Relaxed structures: amorphous As20Sb20Se60

A learned potential made each cell by melting and quenching, and DFT then relaxed it at 0 K.

A cell of the glass, with its volume free (As20Sb20Se60), relaxed in r2SCAN+rVV10:
100
Lattice="14.3301 0 0 0 14.3301 0 0 0 14.3301" pbc="T T T"
Se 2.534 7.283 0.457
Se 9.137 13.647 0.469
As 11.351 8.869 0.621
As 0.194 13.804 0.574
Se 9.815 3.205 0.671
Se 12.671 12.271 0.709
As 9.852 6.869 0.94
Sb 8.229 10.352 0.994
Se 7.665 7.791 1.271
Sb 3.101 4.899 1.384
Se 3.53 1.572 1.576
Sb 4.809 9.784 2.013
Se 6.368 13.644 2.449
Se 0.063 3.211 2.611
Se 5.244 5.355 2.722
Se 10.946 9.992 2.74
Se 3.282 11.825 2.69
As 7.304 1.532 2.784
As 10.593 2.985 2.936
As 12.89 11.581 3.026
Se 0.735 13.745 3.005
Se 0.359 9.958 3.094
Se 10.674 6.429 3.179
As 13.391 1.144 3.38
Se 9.521 0.906 3.636
As 8.989 4.77 3.633
Se 6.668 10.592 3.721
Sb 4.251 0.212 3.762
Se 1.533 6.129 3.833
Se 6.093 1.873 4.846
As 0.746 4.012 4.795
Sb 13.247 8.205 4.802
As 6.65 8.465 4.894
Se 2.95 3.031 5.018
Sb 3.943 5.546 5.022
Se 4.228 8.275 5.062
Sb 2.586 10.814 5.121
Se 13.992 1.246 5.699
Se 12.212 10.391 5.888
Se 9.368 4.637 6.016
Se 6.295 5.235 6.17
Se 4.458 12.482 6.307
As 12.025 2.551 6.393
As 9.689 7.083 6.43
Se 8.464 12.849 6.35
Se 0.776 8.186 6.607
Se 0.937 12.445 6.567
Sb 8.583 1.057 6.664
Se 11.955 6.787 6.978
Se 6.988 9.607 6.984
Se 2.982 5.695 7.61
Se 11.054 0.844 7.704
Sb 13.84 10.208 7.902
Se 13.138 3.921 8.009
Sb 4.912 4.004 8.042
As 2.865 12.733 8.112
Sb 10.193 10.895 8.253
Se 2.65 0.809 8.439
Sb 5.342 8.101 8.438
Se 8.732 7.265 8.619
Se 3.195 9.678 8.612
Sb 6.905 12.602 8.662
Se 12.315 12.522 8.79
Se 7.221 0.875 8.967
Se 9.633 3.698 9.165
Se 11.747 9.184 9.643
As 13.601 2.322 9.799
As 10.313 5.916 9.884
Se 5.886 5.239 10.118
Se 1.44 3.409 10.151
Se 8.927 11.911 10.263
Sb 4.431 1.155 10.385
Se 13.956 6.416 10.486
Se 6.371 9.402 10.497
Se 5.005 13.035 10.846
Sb 7.849 3.755 11.069
Sb 3.927 9.915 11.114
Se 0.465 10.275 11.098
Se 3.217 7.396 11.203
Sb 12.405 11.458 11.21
Se 12.256 3.334 11.558
Sb 1.614 13.224 11.67
Se 9.796 1.006 11.799
As 1.201 5.121 11.78
Se 9.016 5.931 11.934
Se 13.52 14 11.957
As 12.705 7.386 12.253
Se 2.726 1.194 12.528
As 7.956 14.016 12.724
Se 14.201 9.183 13.099
As 13.956 3.841 13.214
Se 6.497 1.544 13.327
As 4.396 6.96 13.268
Se 9.913 9.848 13.314
Se 4.364 4.55 13.393
Sb 10.995 1.034 14.088
Se 13.053 5.83 14.144
Se 1.888 12.267 14.102
Se 5.88 10.85 14.191
Sb 4.557 14.277 14.177

A cell of the glass, with its volume free (As20Sb20Se60), relaxed in r2SCAN+rVV10:
100
Lattice="14.3446 0 0 0 14.3446 0 0 0 14.3446" pbc="T T T"
Se 7.63 0.388 0.011
Se 5.064 6.893 0.013
Se 2.517 8.951 0.036
Sb 0.843 2.959 0.352
Se 11.159 10.005 0.408
Se 10.36 2.665 0.518
Sb 11.669 4.96 0.769
Se 1.446 0.663 1.489
Sb 5.719 13.78 1.547
Se 7.393 4.651 1.628
Se 2.567 4.506 1.661
Se 4.729 1.856 1.834
Se 13.864 11.97 1.878
Se 13.509 7.93 1.966
Sb 13.32 0.154 2.057
Se 9.528 12.615 2.068
Se 13.407 3.494 2.16
As 10.903 10.736 2.693
As 1.396 7.444 2.825
Se 9.45 8.766 2.958
Sb 8.695 2.89 3.078
Se 5.595 10.742 3.714
Se 10.365 4.813 3.911
Se 3.36 13.456 3.863
Se 7.33 14.24 3.929
Se 2.024 9.554 4.015
As 4.051 1.409 4.057
As 4.277 8.752 4.082
Se 7.192 6.883 4.348
Sb 12.585 7.483 4.392
Se 0.48 6.137 4.65
Se 2.035 2.479 4.722
Se 13.238 9.959 4.887
Se 4.148 5.358 5
As 8.182 8.963 4.992
Se 14.337 13.434 5.163
Se 7.123 3.352 5.261
Sb 12.256 3.601 5.301
Se 10.876 1.412 5.365
As 5.01 12.43 5.373
As 6.236 1.195 5.564
Se 10.653 12.235 5.74
As 5.78 6.494 6.326
Se 4.684 8.628 6.481
Sb 1.695 0.443 6.662
Se 9.853 8.285 6.848
Se 3.294 11.529 6.8
Sb 12.34 14.018 6.771
Sb 9.203 5.619 6.907
As 8.912 13.409 6.917
Sb 2.48 4.847 6.957
Sb 0.029 10.184 7.192
Se 11.679 5.055 7.438
Se 7.569 11.412 7.38
Se 14.296 2.204 7.606
Se 0.109 7.641 7.644
Se 3.628 2.76 8.115
Se 12.137 10.769 8.45
As 8.812 9.776 8.677
Sb 9.628 2.284 8.802
As 6.179 3.887 8.915
Se 3.639 6.323 8.898
Se 7.125 1.643 8.952
Sb 4.745 11.217 9.04
Se 10.047 13.943 8.977
Se 6.908 8.43 9.117
Se 0.667 13.365 9.065
Se 8.476 5.081 9.388
Se 4.56 13.79 9.618
Se 0.321 4.832 9.7
Sb 14.126 1.227 10.11
Sb 0.686 7.375 10.154
Sb 2.934 4.184 10.373
Se 2.619 10.547 10.362
As 13.393 10.379 10.459
Se 12.656 8.156 11.112
Sb 2.525 13.149 11.061
Se 5.457 3.858 11.223
Sb 11.061 4.948 11.242
Se 10.423 2.383 11.3
Se 2.022 1.757 11.388
Se 7.761 12.7 11.361
As 7.127 8.117 11.593
Se 12.022 11.841 11.804
Se 9.089 9.493 12.012
As 6.254 -0.001 12.292
Se 5.573 9.722 12.425
As 3.837 8 12.585
As 13.845 13.29 12.59
Se 2.203 5.324 12.668
Se 13.067 4.748 12.926
Se 9.439 5.884 13.071
As 8.07 11.275 13.271
Se 4.516 13.117 13.418
Se 0.514 9.856 13.516
Sb 8.221 3.617 13.701
Se 12.577 0.497 13.831
As 4.03 4.707 14.086
As 10.261 12.156 14.124
As 0.946 12.089 14.321

A cell of the glass, with its volume free (As20Sb20Se60), relaxed in r2SCAN+rVV10:
100
Lattice="14.4307 0 0 0 14.4307 0 0 0 14.4307" pbc="T T T"
Sb 8.519 11.394 0.066
As 9.668 6.324 0.186
Se 5.197 3.805 0.35
As 12.768 12.992 0.402
Se 3.951 0.591 0.506
Se 8.695 2.988 0.551
Se 5.921 11.956 0.611
Sb 6.528 0.088 0.856
As 11.55 7.475 1.261
Sb 2.161 3.665 1.446
As 6.265 8.924 1.624
Se 6.388 6.527 1.672
Se 8.68 9.331 1.707
Se 9.248 13.215 1.783
As 13.441 1.833 1.949
Se 2.582 6.188 2.003
Se 0.143 9.812 1.977
Se 14.142 4.106 2.217
Sb 2.687 9.697 2.453
Se 0.924 0.521 2.605
As 8.61 3.775 2.849
Se 11.615 5.93 3.127
Se 3.072 12.19 3.219
Se 9.995 1.915 3.34
Se 6.494 0.565 3.478
Se 6.424 2.918 3.488
Se 11.451 10.966 3.648
Se 3.1 2.933 3.725
Sb 5.556 11.946 3.846
Sb 8.917 11.559 3.889
Se 5.714 9.292 3.959
Sb 0.194 7.217 4.066
Sb 3.526 5.409 4.364
Se 12.034 14.364 4.471
As 10.91 7.722 4.671
Se 2.184 8.758 4.807
Se 0.182 12.095 4.951
Sb 0.442 0.343 5.239
Se 12.646 3.449 5.286
As 12.295 12.192 5.548
Se 1.293 5.51 5.72
Sb 10.732 1.76 5.839
Se 3.01 0.086 5.948
Se 12.941 8.023 5.939
Se 9.121 13.387 5.912
Se 9.684 6.115 6.049
Se 5.7 12.07 6.535
Se 9.721 9.656 6.575
As 6.921 14.138 6.709
Se 4.22 3.458 6.926
As 8.246 7.804 7.062
Sb 13.409 4.55 7.485
Sb 6.221 5.021 7.601
Se 2.636 11.202 7.652
As 2.564 13.7 8.116
Sb 0.059 11.075 8.164
Se 0.777 2.838 8.338
Se 0.136 13.788 8.259
Se 1.192 8.161 8.407
As 2.594 4.421 8.51
Sb 8.975 11.478 8.453
Se 11.186 13.104 8.694
Se 11.519 3.335 8.891
Se 4.748 6.773 8.925
Se 6.333 9.93 9.112
Se 7.33 13.988 9.081
Se 8.807 6.89 9.262
Se 7.142 3.455 9.413
As 5.179 2.039 9.729
Sb 10.025 0.576 10.052
As 0.928 6.687 10.15
Sb 2.947 10.147 10.229
Se 12.89 6.544 10.478
Sb 6.627 7.608 10.531
Se 9.972 10.051 10.509
Se 3.454 3.528 10.586
Se 0.641 11.22 10.732
Se 12.637 0.668 11.218
Sb 12.774 3.465 11.16
As 6.384 11.284 11.164
Se 4.212 12.248 11.174
Sb 11.441 11.921 11.466
Se 5.923 1.266 11.93
Se 10.364 3.768 12.067
Se 9.444 13.542 12.142
Se 6.804 5.585 12.261
Se 2.091 7.132 12.265
As 12.414 7.923 12.41
Se 6.163 9.221 12.53
Se 10.012 7.505 12.603
As 4.122 2.212 13.217
Se 2.605 9.284 13.176
As 11.905 0.6 13.537
Sb 0.114 10.03 13.782
Se 0.499 12.622 13.831
Se 14.043 1.651 14.034
As 5.176 6.088 13.976
Se 11.533 11.027 14.064
Se 13.243 6.514 14.214
As 10.802 4.086 14.409

A cell of the glass, with its volume free (As20Sb20Se60), relaxed in r2SCAN+rVV10:
100
Lattice="14.4892 0 0 0 14.4892 0 0 0 14.4892" pbc="T T T"
As 1.055 0.554 0.168
Se 3.11 1.889 0.292
As 4.99 7.252 0.446
Se 2.246 12.956 0.443
Se 0.111 5.132 0.639
Se 10.505 5.093 0.808
Se 8.041 2.438 0.957
Se 6.015 13.763 1.302
Sb 12.647 1.854 1.49
Se 2.992 9.826 1.497
Se 3.858 5.399 1.569
Se 10.943 14.328 1.604
As 1.684 6.431 1.978
Sb 0.975 11.351 2.128
Sb 3.908 0.432 2.298
Se 6.132 8.294 2.412
Se 0.284 0.747 2.476
Sb 8.627 4.504 2.566
Se 11.313 10.856 2.604
Se 5.523 2.469 2.995
As 12.094 13.067 3.314
Se 14.173 8.591 3.477
Se 12.304 3.104 3.758
Se 10.219 7.054 3.81
Sb 4.093 10.284 3.824
Se 1.276 5.07 3.921
Sb 8.61 8.991 4.1
Se 10.019 3.051 4.304
Sb 5.271 6.744 4.382
Se 2.092 11.894 4.387
As 12.194 9.563 4.484
Sb 13.608 6.33 4.746
Se 7.379 12.009 4.691
As 5.362 13.318 4.932
Se 10.415 13.782 4.855
Se 3.191 8.149 5.025
As 5.308 2.609 5.335
Se 7.194 4.072 5.541
Se 6.807 0.656 5.818
Se 13.31 11.275 5.806
Se 2.044 1.567 5.975
Se 6.997 8.039 5.955
As 0.546 14.214 6.057
Se 9.583 10.19 6.468
Sb 9.572 5.927 6.685
Se 13.042 0.804 6.86
As 0.956 3.638 6.922
As 7.204 11.177 6.946
Se 4.627 12.281 6.888
Sb 11.18 12.351 6.85
Se 11.724 4.418 6.975
Se 0.085 6.899 7.107
Se 3.166 4.657 7.282
Se 11.001 7.742 7.927
Se 1.027 12.794 8.022
As 6.477 0.069 8.234
Sb 6.492 3.914 8.25
Se 8.274 12.948 8.296
As 12.698 6.087 8.423
As 4.778 7.237 8.565
Se 3.403 9.22 8.685
Se 3.591 1.442 8.895
Se 7.907 1.866 8.96
Se 8.301 5.493 9.087
As 13.58 1.069 9.201
Se 0.241 3.344 9.195
Se 11.129 1.461 9.35
As 3.149 5.537 9.55
Sb 2.997 13.489 9.54
Se 12.532 13.01 10.295
As 4.877 10.082 10.405
Se 6.064 7.968 10.479
Sb 11.379 3.63 10.787
Se 4.976 4.412 10.793
Se 12.493 9.314 11.073
Sb 9.886 9.451 11.312
Sb 3.725 2.166 11.422
Se 13.839 6.233 11.52
Se 1.508 14.37 11.518
As 1.702 8.65 11.83
Sb 0.026 12.176 11.791
Se 6.033 1.183 12.09
Se 9.148 3.294 12.107
Se 9.768 6.962 12.061
Sb 11.536 14.485 12.211
Se 13.041 2.213 12.27
Se 3.414 10.27 12.346
Se 2.993 6.75 12.591
Se 7.746 12.764 12.629
Sb 1.16 4.878 12.788
As 12.896 7.919 13.013
Sb 5.324 13.488 13.297
Se 6.942 9.317 13.352
Se 10.359 10.572 13.623
Se 0.41 9.041 13.831
Se 13.165 13.086 13.804
Se 6.704 5.71 14.209
As 10.054 2.892 14.282
Sb 8.65 7.464 14.351
As 8.143 11.154 14.362

A cell of the glass, with its volume free (As20Sb20Se60), relaxed in r2SCAN+rVV10:
100
Lattice="14.2776 0 0 0 14.2776 0 0 0 14.2776" pbc="T T T"
Sb 7.124 2.543 0.04
Se 12.414 4.844 0.505
Se 11.427 11.913 0.582
As 13.909 13.694 0.589
As 6.652 6.887 1.014
Sb 11.842 9.365 0.954
Sb 10.661 2.568 1.219
Se 3.422 6.642 1.228
Se 0.146 9.074 1.228
Se 8.608 0.729 1.333
Sb 0.646 5.91 1.259
Sb 3.58 9.222 1.32
As 3.709 3.688 1.555
Se 8.972 7.302 1.624
Se 1.366 3.447 1.92
Se 6.097 9.049 1.972
Se 4.729 1.548 2.183
Se 0.563 12.238 2.419
As 3.131 13.959 2.404
Se 12.462 1.312 2.709
Se 8.446 11.49 2.862
As 10.705 12.35 2.921
As 9.184 5.355 2.963
As 6.279 3.779 3.716
As 0.325 9.059 3.734
Se 11.373 5.901 3.799
Se 4.779 12.772 3.81
Se 2.814 9.19 3.852
Se 11.684 10.451 4.024
Se 1.927 0.899 4.075
As 0.135 13.593 4.375
Se 0.162 6.827 4.455
Sb 9.022 9.54 4.484
Se 7.454 5.721 4.668
Sb 11.202 2.313 4.777
Se 7.455 2.042 4.861
Se 4.243 4.14 4.992
Se 13.622 2.921 5.549
Sb 4.771 6.672 5.527
Se 6.349 9.618 5.531
Se 10.755 14.159 5.636
Sb 3.6 11.463 5.739
Se 1.067 12.063 6.02
Sb 11.746 7.33 6.068
Sb 5.337 0.948 6.285
Se 7.236 13.302 6.255
Se 9.604 10.859 6.681
Se 9.369 6.767 7.034
Se 2.495 6.301 7.159
Sb 9.037 0.677 7.405
Sb 7.186 10.86 7.609
Se 1.453 1.317 7.709
Sb 7.545 4.025 7.748
As 12.984 3.545 7.755
Sb 1.07 8.502 7.769
Se 10.713 2.992 7.9
Se 5.994 6.317 7.873
Se 13.09 5.922 7.981
Se 4.24 13.201 8.01
As 12.36 14.041 8.436
Se 5.938 2.113 8.549
Se 3.268 9.794 8.456
Se 13.053 11.736 8.655
As 2.082 13.638 9.01
Se 12.131 8.605 9.081
As 3.835 6.494 9.244
As 10.98 10.697 9.338
As 0.365 2.476 9.517
Se 10.2 13.757 9.471
Sb 10.072 6.823 9.604
Se 8.197 8.642 9.868
Se 3.43 4.398 10.189
Se 8.009 4.69 10.239
Se 1.062 7.452 10.162
Se 13.284 0.784 10.465
As 2.803 10.791 10.612
Se 7.62 12.136 10.819
Se 2.763 0.646 10.96
Se 12.044 4.445 11.121
Sb 9.863 2.928 11.307
Se 0.93 9.47 11.367
Se 11.071 10.914 11.826
Se 4.678 9.957 11.856
As 5.513 12.267 11.952
Se 7.027 1.157 12.126
Sb 8.446 9.211 12.405
As 12.228 8.932 12.538
Sb 3.427 5.741 12.587
Se 10.351 7.388 12.637
Se 0.825 5.729 12.887
Se 6.702 7.208 12.934
Se 0.156 12.386 12.863
As 2.375 13.426 12.857
As 13.232 3.447 13.021
Sb 8.483 13.479 13.108
Se 11.635 1.454 13.369
Se 3.957 3.336 13.423
Se 9.031 4.176 13.484
Se 6.47 12.174 14.171
Se 1.549 0.924 14.265

A cell of the glass, with its volume free (As20Sb20Se60), relaxed in r2SCAN+rVV10:
100
Lattice="14.3663 0 0 0 14.3663 0 0 0 14.3663" pbc="T T T"
Se 1.287 13.243 0.037
Se 13.602 6.228 0.432
As 1.719 8.641 0.436
Se 14.14 10.038 0.411
Sb 5.559 9.134 0.636
Se 13.516 2.56 0.684
Sb 8.76 3.714 0.757
Se 4.003 6.195 0.986
Se 3.258 10.297 1.18
Sb 8.332 11.828 1.368
Sb 0.876 4.924 1.879
Se 8.567 9.331 1.916
Se 10.051 0.665 2.096
As 6.086 0.241 2.315
Sb 4.832 3.937 2.338
Se 10.67 4.571 2.284
Se 3.691 14.163 2.271
As 0.053 10.919 2.645
Se 11.869 8.076 2.656
Se 12.258 11.95 2.723
Sb 11.979 2.383 2.828
Se 7.07 5.189 2.759
Se 1.362 7.581 2.77
Se 0.2 0.243 3.141
Se 7.019 12.729 3.48
As 13.841 8.737 3.814
Se 4.942 8.429 3.994
Se 14.015 4.332 4.127
Sb 10.185 9.497 4.077
Se 5.692 1.619 4.251
Se 3.815 4.865 4.517
Se 3.942 11.508 4.618
As 12.809 13.521 4.563
Sb 1.136 2.165 4.682
Sb 8.152 2.668 4.687
Sb 6.061 6.227 5.01
Se 8.959 7.237 5.049
Se 14.276 11.996 5.73
Se 10.859 3.6 5.772
Se 7.443 10.461 5.87
As 5.012 9.79 5.961
Se 7.11 4.26 6.43
As 13.02 7.097 6.367
Sb 3.03 13.202 6.355
Se 13.905 1.714 6.604
Se 10.734 12.5 6.584
Se 8.476 0.971 6.674
Se 11.652 9.12 6.75
Se 0.853 7.951 6.877
As 8.231 8.451 7.07
As 10.757 1.625 7.221
As 12.555 11.382 7.442
Se 6.101 7.369 7.464
Se 3.021 5.037 7.623
Sb 10.235 5.128 7.845
Se 5.004 13.908 7.928
Se 2.339 11.558 8.234
Se 12.743 5.765 8.333
Sb 7.675 12.195 8.402
Sb 1.029 0.642 8.579
As 1.409 6.497 8.708
Se 5.782 10.473 9.112
Se 5.327 2.754 9.27
Se 10.572 2.965 9.262
Sb 4.768 5.275 9.525
Se 9.3 10.45 9.496
Se 3.019 8.06 9.611
As 4.204 12.301 9.637
Se 13.159 0.218 9.806
Se 1.312 2.934 9.824
As 1.121 9.392 10.393
Se 7.831 5.128 10.579
Sb 7.5 2.515 10.783
Se 10.244 7.527 10.823
Se 12.694 10.613 10.957
Se 7.512 13.161 10.982
Se 2.416 14.216 11.16
As 7.779 10.768 11.408
As 10.95 12.238 11.46
Sb 14.339 1.738 11.709
Se 13.252 4.157 11.728
Se 0.125 7.65 11.741
Se 3.308 4.965 11.84
Se 2.58 10.606 11.909
As 3.869 2.535 11.955
As 9.814 5.458 11.965
As 1.049 12.533 12.094
Sb 12.085 8.604 12.448
Se 5.265 8.302 12.512
Se 6.073 2.426 13.023
Se 9.959 2.523 13.032
Se 9.748 10.817 12.974
Sb 5.48 5.828 13.264
Se 11.985 13.631 13.258
As 12.3 4.348 13.916
Sb 9.637 0.074 13.97
Se 2.673 2.313 14.081
Se 8.81 6.15 14.059
Se 6.253 11.547 14.173
As 3.402 14.337 14.233
